Relaxed structures from a DFT study of these cases:
- the reaction O-H* + HfCl4 → O-HfCl3* + HCl at a full inhibitor layer of bis(dimethylamino)dimethylsilane (bound by SiMe2(NMe2)2 + H* → SiC4H12N* + C2H7N; 1.8 per nm²), less one molecule per cell, on amorphous Al2O3 with 7.2 OH per nm²
- HfCl4 adsorbed on a full inhibitor layer of bis(dimethylamino)dimethylsilane (bound by SiMe2(NMe2)2 + H* → SiC4H12N* + C2H7N; 1.8 per nm²), less one molecule per cell, on amorphous Al2O3 with 7.2 OH per nm²
- the reaction O-[C4H12NSi]* + HfCl4 → O-HfCl3* + [C4H12NSi]Cl at a full inhibitor layer of bis(dimethylamino)dimethylsilane (bound by SiMe2(NMe2)2 + H* → SiC4H12N* + C2H7N; 1.8 per nm²), less one molecule per cell, on amorphous Al2O3 with 7.2 OH per nm²
- the reaction O-[C4H12NSi]* + HfCl4 → O-HfCl3* + [C4H12NSi]Cl at a full inhibitor layer of bis(dimethylamino)dimethylsilane (bound by SiMe2(NMe2)2 + H* → SiC4H12N* + C2H7N; 1.8 per nm²) on amorphous Al2O3 with 7.2 OH per nm²
- the reaction O-H* + HfCl4 → O-HfCl3* + HCl at a full inhibitor layer of bis(dimethylamino)dimethylsilane (bound by SiMe2(NMe2)2 + H* → SiC4H12N* + C2H7N; 1.8 per nm²) on amorphous Al2O3 with 7.2 OH per nm²
- HfCl4 adsorbed on a full inhibitor layer of bis(dimethylamino)dimethylsilane (bound by SiMe2(NMe2)2 + H* → SiC4H12N* + C2H7N; 1.8 per nm²) on amorphous Al2O3 with 7.2 OH per nm²

They can include metastable forms and reference structures, such as a clean host or a free molecule. Learned potentials proposed many of the starting structures, and made any amorphous part.

A slab (Al36C8Cl4H36HfN2O61Si2), relaxed in r2SCAN+rVV10 with the first 52 atoms held:
150
Lattice="10.3634 0 0 -0.0736 10.699 0 0 0 30" pbc="T T F"
H 0.559 4.656 6
H 9.607 0.713 6.199
H 5.632 10.403 6.731
O 0.467 5.129 6.829
O 9.748 10.666 6.761
H 9.216 6.821 7.071
O 5.081 10.394 7.52
H 5.85 3.325 7.611
H 1.074 0.032 7.696
O 8.667 6.339 7.703
O 9.895 2.857 7.856
O 7.309 9.059 7.923
O 7.394 1.112 8.008
O 5.21 2.731 8.013
O 2.407 3.369 8.13
Al 9.449 4.684 8.081
Al 1.776 5.05 8.104
O 2.843 6.349 8.106
Al 8.641 10.293 8.097
O 1.708 0.529 8.281
Al 1.059 2.227 8.485
Al 5.694 1.061 8.626
O 7.882 4.029 8.639
O 9.609 8.793 8.656
Al 8.473 2.212 8.85
Al 5.698 9.097 8.78
Al 8.071 7.672 8.858
O 3.776 9.044 9.201
Al 3.864 3.176 9.336
O 0.419 4.942 9.326
O 9.387 0.712 9.424
Al 3.141 7.388 9.432
O 4.031 1.361 9.509
O 6.329 7.542 9.528
Al 2.936 10.63 9.5
O 5.972 10.427 9.972
Al 6.879 4.149 10.114
O 0.801 2.328 10.245
O 5.134 4.168 10.174
Al 10.305 8.272 10.16
O 1.593 7.613 10.329
O 9.011 7.104 10.36
O 7.605 2.534 10.503
O 2.728 4.054 10.619
Al 0.226 0.58 10.739
O 4.096 6.629 10.674
Al 0.954 4.024 10.781
O 1.936 10.629 10.955
O 7.274 5.504 11.122
Al 5.875 6.843 11.183
O 9.971 9.604 11.252
Al 4.009 4.947 11.604
Al 5.882 10.123 11.639
Al 8.895 5.922 11.704
O 10.078 4.55 11.976
Al 8.018 1.81 12.103
Al 1.992 7.288 12.087
O 9.746 1.337 12.205
O 6.373 8.452 12.189
O 4.367 10.52 12.482
O 6.89 0.532 12.591
O 2.463 5.651 12.556
O 5.24 5.964 12.603
O 0.277 7.446 12.683
Al 2.516 10.387 12.701
O 4.478 3.604 12.802
Al 10.075 9.148 12.9
O 2.734 8.528 13.092
O 2.26 1.459 13.235
O 7.6 3.109 13.198
O 8.642 5.93 13.517
O 0.851 10.245 13.529
Al 0.362 1.229 13.764
Al 3.469 2.543 13.758
Al 5.991 3.317 13.797
Al 9.728 4.366 13.853
Al 7.077 8.523 13.859
Al 5.267 0.198 14.037
O 8.82 8.613 13.985
Al 2.267 5.402 14.29
Al 5.15 6.151 14.297
O 5.01 1.886 14.452
O 0.175 2.888 14.472
Al 9.986 7.08 14.459
O 0.569 5.534 14.572
O 9.181 0.933 14.801
O 2.583 3.717 14.784
O 3.519 6.539 14.839
O 6.522 7.141 14.757
O 6.527 9.954 14.813
H 1.649 3.339 14.918
O 6.047 4.721 14.894
O 3.784 10.02 14.893
Al 2.862 8.323 15.006
Al 7.638 5.65 15.062
O 1.024 8.041 15.229
O 8.647 4.196 15.401
Al 7.889 0.152 15.63
Al 9.094 2.513 15.713
H 3.633 10.294 15.814
O 8.856 6.775 15.944
O 7.272 1.766 16.203
H 0.856 8.273 16.168
Cl 1.583 0.707 16.274
H 4.916 3.92 16.738
H 9.331 6.374 16.681
O 3.203 8.39 16.742
H 3.951 2.443 16.893
H 2.915 5.183 17.038
O 8.594 10.105 17.015
H 5.567 6.141 17.157
H 8.59 9.152 17.162
C 4.772 3.017 17.325
H 5.964 7.85 17.324
O 9.582 2.085 17.44
H 5.354 10.381 17.358
H 7.757 4.455 17.491
Si 6.291 1.992 17.553
H 1.51 6.025 17.695
C 5.427 7.022 17.792
C 2.57 5.813 17.86
Si 3.586 7.392 17.979
H 8.799 2.33 18.07
Hf 0.053 0.295 18.194
C 5.792 0.324 18.169
Cl 0.337 8.576 18.201
H 4.444 3.313 18.328
C 7.514 4.243 18.533
N 7.336 2.8 18.732
H 6.533 10.498 18.668
H 6.615 4.8 18.806
H 2.644 5.208 18.767
H 5.896 6.808 18.753
H 4.957 0.427 18.865
H 8.342 4.603 19.152
Cl 1.872 0.977 19.553
N 3.406 7.946 19.598
H 5.279 8.894 19.648
H 1.611 6.931 20.028
Cl 9.014 0.191 20.102
C 6.937 2.589 20.135
H 6.727 1.542 20.329
C 4.405 8.742 20.277
H 6.048 3.185 20.38
C 2.318 7.612 20.495
H 4.017 9.73 20.563
H 7.749 2.896 20.798
H 1.762 8.504 20.812
H 4.737 8.243 21.198
H 2.712 7.126 21.4

A slab (Al36C8Cl4H36HfN2O61Si2), relaxed in r2SCAN+rVV10 with the first 52 atoms held:
150
Lattice="10.3634 0 0 -0.0736 10.699 0 0 0 30" pbc="T T F"
H 0.559 4.656 6
H 9.607 0.713 6.199
H 5.632 10.403 6.731
O 0.467 5.129 6.829
O 9.748 10.666 6.761
H 9.216 6.821 7.071
O 5.081 10.394 7.52
H 5.85 3.325 7.611
H 1.074 0.032 7.696
O 8.667 6.339 7.703
O 9.895 2.857 7.856
O 7.309 9.059 7.923
O 7.394 1.112 8.008
O 5.21 2.731 8.013
O 2.407 3.369 8.13
Al 9.449 4.684 8.081
Al 1.776 5.05 8.104
O 2.843 6.349 8.106
Al 8.641 10.293 8.097
O 1.708 0.529 8.281
Al 1.059 2.227 8.485
Al 5.694 1.061 8.626
O 7.882 4.029 8.639
O 9.609 8.793 8.656
Al 8.473 2.212 8.85
Al 5.698 9.097 8.78
Al 8.071 7.672 8.858
O 3.776 9.044 9.201
Al 3.864 3.176 9.336
O 0.419 4.942 9.326
O 9.387 0.712 9.424
Al 3.141 7.388 9.432
O 4.031 1.361 9.509
O 6.329 7.542 9.528
Al 2.936 10.63 9.5
O 5.972 10.427 9.972
Al 6.879 4.149 10.114
O 0.801 2.328 10.245
O 5.134 4.168 10.174
Al 10.305 8.272 10.16
O 1.593 7.613 10.329
O 9.011 7.104 10.36
O 7.605 2.534 10.503
O 2.728 4.054 10.619
Al 0.226 0.58 10.739
O 4.096 6.629 10.674
Al 0.954 4.024 10.781
O 1.936 10.629 10.955
O 7.274 5.504 11.122
Al 5.875 6.843 11.183
O 9.971 9.604 11.252
Al 4.009 4.947 11.604
Al 5.895 10.121 11.639
Al 8.894 5.928 11.705
O 10.055 4.53 11.967
Al 8.023 1.813 12.086
Al 1.98 7.267 12.078
O 9.757 1.34 12.226
O 6.365 8.444 12.191
O 4.395 10.54 12.48
O 6.908 0.54 12.575
O 2.461 5.648 12.56
O 5.239 5.964 12.612
O 0.255 7.417 12.667
Al 2.558 10.401 12.701
O 4.49 3.575 12.766
Al 10.094 9.126 12.901
O 2.725 8.535 13.048
O 7.623 3.114 13.177
O 2.287 1.451 13.293
O 8.603 5.909 13.517
O 0.879 10.225 13.547
Al 0.417 1.21 13.731
Al 3.475 2.592 13.831
Al 5.996 3.343 13.753
Al 9.666 4.341 13.828
Al 7.051 8.505 13.869
Al 5.326 0.243 14.035
O 8.802 8.627 13.96
Al 2.254 5.37 14.307
Al 5.118 6.153 14.31
O 5.067 1.924 14.478
O 0.286 2.897 14.46
O 0.532 5.499 14.539
Al 9.946 7.028 14.461
H 1.275 3.259 14.725
O 2.587 3.743 14.787
O 3.484 6.589 14.833
O 6.48 7.146 14.809
O 6.588 9.988 14.787
O 3.782 10.066 14.836
O 9.383 0.907 14.923
O 6.026 4.719 14.893
Al 2.826 8.351 14.92
Al 7.626 5.618 15.097
O 0.972 8.032 15.176
O 8.611 4.095 15.35
Al 8.053 10.598 15.642
Al 9.134 2.468 15.845
H 3.638 10.295 15.77
O 8.846 6.712 15.936
H 0.813 8.306 16.09
H 8.577 7.569 16.34
O 7.667 1.425 16.551
O 3.027 8.592 16.654
O 8.521 9.304 16.703
Cl 1.876 1.244 16.895
H 6.305 3.94 17.039
H 4.65 1.73 17.06
H 5.202 0.044 17.155
H 3.843 5.519 17.248
H 2.089 5.749 17.357
O 9.81 2.709 17.505
H 8.856 9.494 17.58
C 5.162 1.003 17.688
C 3.048 5.981 17.838
H 0.725 9.223 17.807
H 5.707 8.102 17.919
H 9 3.026 18.021
Si 6.91 1.451 18.054
C 6.568 4.164 18.073
H 7.193 5.068 18.096
Si 3.267 7.825 18.056
H 0.233 7.628 18.475
H 4.563 0.842 18.583
H 5.638 4.376 18.613
N 7.292 3.041 18.678
C 4.978 8.135 18.737
C 0.733 8.587 18.7
Hf 1.126 2.577 18.779
H 3.04 5.498 18.816
H 7.225 9.887 18.895
C 7.593 0.185 19.225
N 2.095 8.444 19.175
H 5.043 9.117 19.208
H 8.675 0.223 19.35
H 5.277 7.386 19.475
H 0.128 9.098 19.457
Cl 3.31 2.98 19.592
Cl 0.286 4.645 19.592
C 7.408 3.23 20.131
H 7.149 0.329 20.214
H 7.834 4.215 20.328
Cl 0.448 1.078 20.406
H 8.079 2.489 20.562
H 6.432 3.169 20.628
C 2.161 8.011 20.561
H 1.658 7.049 20.736
H 3.202 7.907 20.872
H 1.694 8.759 21.213

A slab (Al36C8H36N2O61Si2), relaxed in r2SCAN+rVV10 with the first 52 atoms held:
145
Lattice="10.3634 0 0 -0.0736 10.699 0 0 0 27.5" pbc="T T F"
H 0.559 4.656 6
H 9.607 0.713 6.199
H 5.632 10.403 6.731
O 0.467 5.129 6.829
O 9.748 10.666 6.761
H 9.216 6.821 7.071
O 5.081 10.394 7.52
H 5.85 3.325 7.611
H 1.074 0.032 7.696
O 8.667 6.339 7.703
O 9.895 2.857 7.856
O 7.309 9.059 7.923
O 7.394 1.112 8.008
O 5.21 2.731 8.013
O 2.407 3.369 8.13
Al 9.449 4.684 8.081
Al 1.776 5.05 8.104
O 2.843 6.349 8.106
Al 8.641 10.293 8.097
O 1.708 0.529 8.281
Al 1.059 2.227 8.485
Al 5.694 1.061 8.626
O 7.882 4.029 8.639
O 9.609 8.793 8.656
Al 8.473 2.212 8.85
Al 5.698 9.097 8.78
Al 8.071 7.672 8.858
O 3.776 9.044 9.201
Al 3.864 3.176 9.336
O 0.419 4.942 9.326
O 9.387 0.712 9.424
Al 3.141 7.388 9.432
O 4.031 1.361 9.509
O 6.329 7.542 9.528
Al 2.936 10.63 9.5
O 5.972 10.427 9.972
Al 6.879 4.149 10.114
O 0.801 2.328 10.245
O 5.134 4.168 10.174
Al 10.305 8.272 10.16
O 1.593 7.613 10.329
O 9.011 7.104 10.36
O 7.605 2.534 10.503
O 2.728 4.054 10.619
Al 0.226 0.58 10.739
O 4.096 6.629 10.674
Al 0.954 4.024 10.781
O 1.936 10.629 10.955
O 7.274 5.504 11.122
Al 5.875 6.843 11.183
O 9.971 9.604 11.252
Al 4.009 4.947 11.604
Al 5.88 10.118 11.642
Al 8.892 5.934 11.702
O 10.055 4.546 11.951
Al 8.009 1.813 12.088
Al 1.992 7.263 12.083
O 9.739 1.325 12.213
O 6.366 8.453 12.205
O 4.384 10.534 12.506
O 6.881 0.548 12.58
O 2.476 5.643 12.568
O 5.236 5.97 12.617
O 0.272 7.415 12.659
Al 2.549 10.395 12.688
O 4.511 3.565 12.764
Al 10.1 9.117 12.894
O 2.724 8.535 13.068
O 7.625 3.115 13.178
O 2.312 1.422 13.334
O 8.614 5.919 13.511
O 0.872 10.229 13.535
Al 0.393 1.208 13.713
Al 3.495 2.588 13.83
Al 6.008 3.34 13.776
Al 9.678 4.36 13.808
Al 7.068 8.524 13.889
O 8.817 8.599 13.94
Al 5.358 0.236 14.041
O 0.316 2.921 14.322
Al 2.272 5.351 14.315
Al 5.133 6.155 14.318
O 5.074 1.913 14.496
O 0.552 5.513 14.538
Al 9.959 7.04 14.455
H 1.251 3.249 14.648
O 2.641 3.738 14.813
O 6.491 7.155 14.812
O 6.637 10.018 14.811
O 9.405 0.938 14.946
O 6.046 4.724 14.9
O 3.492 6.571 14.86
Al 2.836 8.328 14.941
O 3.914 9.95 14.917
Al 7.642 5.621 15.094
O 0.966 8.064 15.192
O 8.652 4.125 15.335
Al 8.056 10.676 15.7
Al 9.154 2.513 15.892
O 8.855 6.733 15.941
H 3.947 10.036 15.884
H 0.746 8.38 16.094
H 8.544 7.587 16.317
O 7.649 1.543 16.527
O 3.057 8.497 16.706
O 8.505 9.383 16.761
H 4.563 1.217 16.921
H 9.398 9.353 17.132
H 0.969 5.97 17.202
O 10.167 2.585 17.288
H 0.426 3.311 17.363
H 4.394 3.429 17.416
H 5.133 5.023 17.35
H 2.668 5.531 17.435
H 5.32 10.502 17.613
H 1.737 10.631 17.603
C 5.166 0.865 17.76
Si 6.744 1.839 17.919
C 5.08 4.096 17.937
C 1.836 6.102 17.856
H 7.439 5.338 17.971
Si 2.325 7.902 18.012
N 6.395 3.506 18.074
H 0.18 0.132 18.239
N 0.813 8.823 18.17
C 1.035 10.265 18.354
H 8.366 3.992 18.632
C 7.371 4.439 18.602
H 4.561 0.945 18.666
H 1.598 5.662 18.828
H 4.643 4.351 18.915
H 10.017 7.264 18.988
H 7.927 0.149 19.24
C 10.259 8.308 19.193
H 9.325 8.875 19.188
C 7.786 1.229 19.33
H 8.774 1.693 19.312
H 1.439 10.499 19.35
H 4.32 7.533 19.4
C 3.419 8.145 19.502
H 7.106 4.78 19.613
H 3.741 9.184 19.595
H 0.318 8.38 20.207
H 7.316 1.433 20.295
H 2.928 7.855 20.434

A slab (Al36C8H36N2O61Si2), relaxed in r2SCAN+rVV10 with the first 52 atoms held:
145
Lattice="10.3634 0 0 -0.0736 10.699 0 0 0 27.5" pbc="T T F"
H 0.559 4.656 6
H 9.607 0.713 6.199
H 5.632 10.403 6.731
O 0.467 5.129 6.829
O 9.748 10.666 6.761
H 9.216 6.821 7.071
O 5.081 10.394 7.52
H 5.85 3.325 7.611
H 1.074 0.032 7.696
O 8.667 6.339 7.703
O 9.895 2.857 7.856
O 7.309 9.059 7.923
O 7.394 1.112 8.008
O 5.21 2.731 8.013
O 2.407 3.369 8.13
Al 9.449 4.684 8.081
Al 1.776 5.05 8.104
O 2.843 6.349 8.106
Al 8.641 10.293 8.097
O 1.708 0.529 8.281
Al 1.059 2.227 8.485
Al 5.694 1.061 8.626
O 7.882 4.029 8.639
O 9.609 8.793 8.656
Al 8.473 2.212 8.85
Al 5.698 9.097 8.78
Al 8.071 7.672 8.858
O 3.776 9.044 9.201
Al 3.864 3.176 9.336
O 0.419 4.942 9.326
O 9.387 0.712 9.424
Al 3.141 7.388 9.432
O 4.031 1.361 9.509
O 6.329 7.542 9.528
Al 2.936 10.63 9.5
O 5.972 10.427 9.972
Al 6.879 4.149 10.114
O 0.801 2.328 10.245
O 5.134 4.168 10.174
Al 10.305 8.272 10.16
O 1.593 7.613 10.329
O 9.011 7.104 10.36
O 7.605 2.534 10.503
O 2.728 4.054 10.619
Al 0.226 0.58 10.739
O 4.096 6.629 10.674
Al 0.954 4.024 10.781
O 1.936 10.629 10.955
O 7.274 5.504 11.122
Al 5.875 6.843 11.183
O 9.971 9.604 11.252
Al 4.009 4.947 11.604
Al 5.886 10.12 11.643
Al 8.889 5.931 11.699
O 10.058 4.549 11.954
Al 8.013 1.818 12.087
Al 1.994 7.269 12.086
O 9.741 1.327 12.209
O 6.378 8.451 12.207
O 4.382 10.526 12.501
O 6.884 0.559 12.564
O 2.467 5.642 12.561
O 5.238 5.969 12.614
O 0.277 7.43 12.674
Al 2.544 10.39 12.694
O 4.503 3.565 12.761
Al 10.084 9.127 12.9
O 2.729 8.533 13.076
O 7.625 3.128 13.172
O 2.303 1.419 13.327
O 8.624 5.928 13.511
O 0.866 10.224 13.541
Al 0.381 1.202 13.716
Al 3.488 2.582 13.823
Al 6.003 3.328 13.765
Al 9.686 4.361 13.808
Al 7.073 8.524 13.895
Al 5.329 0.23 14.043
O 8.829 8.59 13.988
O 0.314 2.916 14.326
Al 2.28 5.346 14.308
Al 5.14 6.149 14.317
O 5.066 1.912 14.488
O 0.558 5.512 14.549
Al 9.99 7.06 14.458
H 1.258 3.244 14.641
O 2.629 3.729 14.808
O 3.502 6.554 14.842
O 6.519 7.134 14.805
O 6.616 10.022 14.78
O 9.37 0.938 14.921
O 6.042 4.71 14.892
O 3.872 9.984 14.917
Al 2.846 8.317 14.953
Al 7.634 5.6 15.06
O 0.996 8.043 15.25
O 8.658 4.124 15.335
Al 8.089 -0.001 15.715
Al 9.164 2.504 15.886
H 3.921 10.055 15.886
O 8.87 6.696 15.964
H 0.799 8.28 16.206
O 7.657 1.582 16.533
H 9.369 6.191 16.617
O 3.209 8.434 16.697
H 8.433 8.609 16.708
O 8.381 9.546 16.918
H 4.62 1.344 16.974
H 1.353 5.761 17.123
O 10.188 2.59 17.272
H 0.611 3.137 17.262
H 4.59 3.585 17.486
H 5.402 5.147 17.483
H 3.049 5.443 17.461
H 1.687 10.444 17.472
H 5.32 10.599 17.67
C 5.204 0.97 17.819
C 2.163 5.958 17.835
H -0.021 10.447 17.932
Si 6.829 1.864 17.977
C 5.295 4.205 18.04
Si 2.499 7.796 17.996
N 0.918 8.567 18.049
N 6.575 3.547 18.184
H 7.673 5.343 18.194
C 0.956 10.03 18.17
H 4.597 1.071 18.722
H 8.557 3.925 18.78
C 7.58 4.41 18.773
H 1.889 5.497 18.788
H 10.215 6.926 18.842
H 9.318 8.457 18.785
H 4.848 4.454 19.014
C 10.295 8.008 18.972
H 7.999 0.096 19.19
H 1.233 10.352 19.186
C 7.889 1.174 19.331
H 8.89 1.61 19.299
H 4.499 7.645 19.434
C 3.526 8.138 19.512
H 3.711 9.209 19.624
H 7.322 4.704 19.801
H 0.194 8.198 20.025
H 7.453 1.359 20.315
H 3.043 7.781 20.425

A slab (Al36C8H36N2O61Si2), relaxed in r2SCAN+rVV10 with the first 52 atoms held:
145
Lattice="10.3634 0 0 -0.0736 10.699 0 0 0 27.5" pbc="T T F"
H 0.559 4.656 6
H 9.607 0.713 6.199
H 5.632 10.403 6.731
O 0.467 5.129 6.829
O 9.748 10.666 6.761
H 9.216 6.821 7.071
O 5.081 10.394 7.52
H 5.85 3.325 7.611
H 1.074 0.032 7.696
O 8.667 6.339 7.703
O 9.895 2.857 7.856
O 7.309 9.059 7.923
O 7.394 1.112 8.008
O 5.21 2.731 8.013
O 2.407 3.369 8.13
Al 9.449 4.684 8.081
Al 1.776 5.05 8.104
O 2.843 6.349 8.106
Al 8.641 10.293 8.097
O 1.708 0.529 8.281
Al 1.059 2.227 8.485
Al 5.694 1.061 8.626
O 7.882 4.029 8.639
O 9.609 8.793 8.656
Al 8.473 2.212 8.85
Al 5.698 9.097 8.78
Al 8.071 7.672 8.858
O 3.776 9.044 9.201
Al 3.864 3.176 9.336
O 0.419 4.942 9.326
O 9.387 0.712 9.424
Al 3.141 7.388 9.432
O 4.031 1.361 9.509
O 6.329 7.542 9.528
Al 2.936 10.63 9.5
O 5.972 10.427 9.972
Al 6.879 4.149 10.114
O 0.801 2.328 10.245
O 5.134 4.168 10.174
Al 10.305 8.272 10.16
O 1.593 7.613 10.329
O 9.011 7.104 10.36
O 7.605 2.534 10.503
O 2.728 4.054 10.619
Al 0.226 0.58 10.739
O 4.096 6.629 10.674
Al 0.954 4.024 10.781
O 1.936 10.629 10.955
O 7.274 5.504 11.122
Al 5.875 6.843 11.183
O 9.971 9.604 11.252
Al 4.009 4.947 11.604
Al 5.872 10.117 11.641
Al 8.894 5.928 11.708
O 10.069 4.551 11.958
Al 8.001 1.811 12.092
Al 1.993 7.273 12.08
O 9.725 1.316 12.203
O 6.36 8.455 12.207
O 4.376 10.544 12.506
O 6.865 0.548 12.587
O 2.476 5.646 12.564
O 5.236 5.973 12.615
O 0.284 7.427 12.667
Al 2.542 10.397 12.685
O 4.489 3.598 12.803
Al 10.104 9.132 12.899
O 2.736 8.532 13.072
O 7.598 3.109 13.175
O 2.303 1.436 13.307
O 8.628 5.92 13.515
O 0.883 10.244 13.527
Al 0.372 1.23 13.717
Al 3.506 2.549 13.794
Al 6.009 3.348 13.803
Al 9.706 4.345 13.834
Al 7.076 8.53 13.89
O 8.822 8.6 13.937
Al 5.369 0.233 14.038
Al 2.262 5.39 14.297
Al 5.147 6.166 14.316
O 0.244 2.895 14.368
O 5.059 1.912 14.497
Al 9.957 7.051 14.455
O 0.562 5.526 14.557
H 1.599 3.331 14.798
O 2.577 3.708 14.804
O 6.5 7.161 14.81
O 6.634 10.015 14.817
O 9.418 0.864 14.947
O 6.037 4.734 14.914
O 3.498 6.553 14.863
Al 2.84 8.336 14.944
O 3.914 9.958 14.918
Al 7.654 5.623 15.103
O 0.975 8.073 15.196
O 8.645 4.139 15.345
Al 8.049 10.676 15.719
Al 9.245 2.512 15.81
O 8.862 6.75 15.942
H 3.962 10.038 15.885
H 0.757 8.375 16.105
H 8.545 7.601 16.32
O 7.666 1.564 16.492
O 3.085 8.479 16.703
O 8.471 9.373 16.785
H 4.584 1.183 16.927
H 0.998 5.969 17.209
H 9.365 9.352 17.151
O 10.178 2.562 17.273
H 5.028 4.959 17.322
H 0.425 3.291 17.387
H 4.338 3.351 17.529
H 2.695 5.526 17.474
H 1.736 10.628 17.538
H 5.381 10.491 17.613
C 5.209 0.849 17.758
H 7.339 5.381 17.838
Si 6.774 1.856 17.885
C 1.857 6.103 17.875
N 6.374 3.514 18.038
C 5.04 4.065 17.96
Si 2.349 7.904 18.017
H 0.191 0.13 18.2
N 0.837 8.824 18.158
C 1.052 10.271 18.309
H 8.36 4.076 18.448
C 7.35 4.487 18.483
H 4.616 0.923 18.673
H 1.601 5.672 18.846
H 4.662 4.364 18.95
H 10.05 7.278 19.013
H 7.984 0.197 19.219
C 10.289 8.326 19.195
H 9.351 8.888 19.182
C 7.821 1.275 19.304
H 8.799 1.759 19.288
H 1.473 10.529 19.292
H 4.346 7.552 19.404
H 7.144 4.837 19.505
C 3.444 8.163 19.502
H 3.765 9.204 19.583
H 0.351 8.423 20.205
H 7.339 1.472 20.265
H 2.955 7.882 20.438

A slab (Al36C8H36N2O61Si2), relaxed in r2SCAN+rVV10 with the first 52 atoms held:
145
Lattice="10.3634 0 0 -0.0736 10.699 0 0 0 27.5" pbc="T T F"
H 0.559 4.656 6
H 9.607 0.713 6.199
H 5.632 10.403 6.731
O 0.467 5.129 6.829
O 9.748 10.666 6.761
H 9.216 6.821 7.071
O 5.081 10.394 7.52
H 5.85 3.325 7.611
H 1.074 0.032 7.696
O 8.667 6.339 7.703
O 9.895 2.857 7.856
O 7.309 9.059 7.923
O 7.394 1.112 8.008
O 5.21 2.731 8.013
O 2.407 3.369 8.13
Al 9.449 4.684 8.081
Al 1.776 5.05 8.104
O 2.843 6.349 8.106
Al 8.641 10.293 8.097
O 1.708 0.529 8.281
Al 1.059 2.227 8.485
Al 5.694 1.061 8.626
O 7.882 4.029 8.639
O 9.609 8.793 8.656
Al 8.473 2.212 8.85
Al 5.698 9.097 8.78
Al 8.071 7.672 8.858
O 3.776 9.044 9.201
Al 3.864 3.176 9.336
O 0.419 4.942 9.326
O 9.387 0.712 9.424
Al 3.141 7.388 9.432
O 4.031 1.361 9.509
O 6.329 7.542 9.528
Al 2.936 10.63 9.5
O 5.972 10.427 9.972
Al 6.879 4.149 10.114
O 0.801 2.328 10.245
O 5.134 4.168 10.174
Al 10.305 8.272 10.16
O 1.593 7.613 10.329
O 9.011 7.104 10.36
O 7.605 2.534 10.503
O 2.728 4.054 10.619
Al 0.226 0.58 10.739
O 4.096 6.629 10.674
Al 0.954 4.024 10.781
O 1.936 10.629 10.955
O 7.274 5.504 11.122
Al 5.875 6.843 11.183
O 9.971 9.604 11.252
Al 4.009 4.947 11.604
Al 5.875 10.114 11.638
Al 8.893 5.927 11.706
O 10.063 4.547 11.95
Al 8.003 1.812 12.09
Al 1.994 7.277 12.082
O 9.724 1.301 12.212
O 6.369 8.455 12.204
O 4.378 10.548 12.491
O 6.863 0.552 12.583
O 2.48 5.651 12.568
O 5.236 5.975 12.616
O 0.283 7.433 12.666
Al 2.547 10.39 12.689
O 4.491 3.599 12.802
Al 10.098 9.136 12.898
O 2.74 8.532 13.076
O 7.604 3.109 13.178
O 2.302 1.43 13.313
O 8.625 5.919 13.511
O 0.888 10.227 13.54
Al 0.376 1.218 13.724
Al 3.505 2.55 13.792
Al 6.012 3.35 13.804
Al 9.698 4.335 13.826
Al 7.082 8.528 13.888
Al 5.373 0.239 14.022
O 8.829 8.605 13.951
Al 2.259 5.403 14.302
Al 5.152 6.169 14.318
O 0.223 2.881 14.356
Al 9.971 7.042 14.445
O 5.061 1.914 14.493
O 0.555 5.503 14.536
H 1.626 3.344 14.848
O 2.587 3.716 14.807
O 6.505 7.163 14.812
O 6.638 10.019 14.803
O 6.043 4.736 14.911
O 3.508 6.558 14.877
O 3.922 9.969 14.893
O 9.448 0.84 14.989
Al 2.839 8.339 14.956
Al 7.659 5.624 15.106
O 1.017 7.983 15.231
O 8.649 4.142 15.353
Al 8.03 10.692 15.721
Al 9.272 2.523 15.8
O 8.871 6.755 15.933
H 3.976 10.037 15.861
H 0.893 7.832 16.218
H 8.561 7.606 16.311
O 7.646 1.595 16.459
O 3.13 8.539 16.717
O 8.37 9.404 16.842
H 4.573 1.156 16.958
O 10.217 2.695 17.244
H 2.419 6.021 17.197
H 0.771 10.414 17.229
H 4.898 4.936 17.266
H 0.756 5.402 17.366
H 9.139 9.491 17.407
H 4.265 3.314 17.535
H 5.434 10.496 17.626
H 0.258 1.934 17.66
H 7.189 5.451 17.709
C 5.231 0.847 17.774
Si 6.762 1.905 17.849
C 1.522 6.037 17.822
C 4.958 4.059 17.925
N 6.313 3.552 17.972
N 1.035 7.416 17.961
H 2.197 0.414 18.115
Si 2.279 8.657 18.077
C 1.386 10.305 18.132
H 8.297 4.196 18.281
C 7.272 4.564 18.359
H 9.436 6.855 18.463
H 4.666 0.909 18.707
H 1.785 5.601 18.796
H 4.603 4.37 18.919
C 10.26 7.445 18.873
H 9.907 8.466 19.031
H 0.757 10.456 19.013
H 8.104 0.344 19.203
C 7.836 1.402 19.284
H 8.759 1.983 19.309
H 7.101 4.923 19.385
H 3.866 7.432 19.505
C 3.363 8.401 19.568
H 4.137 9.168 19.638
H 0.154 7.029 19.858
H 7.311 1.544 20.232
H 2.786 8.421 20.496
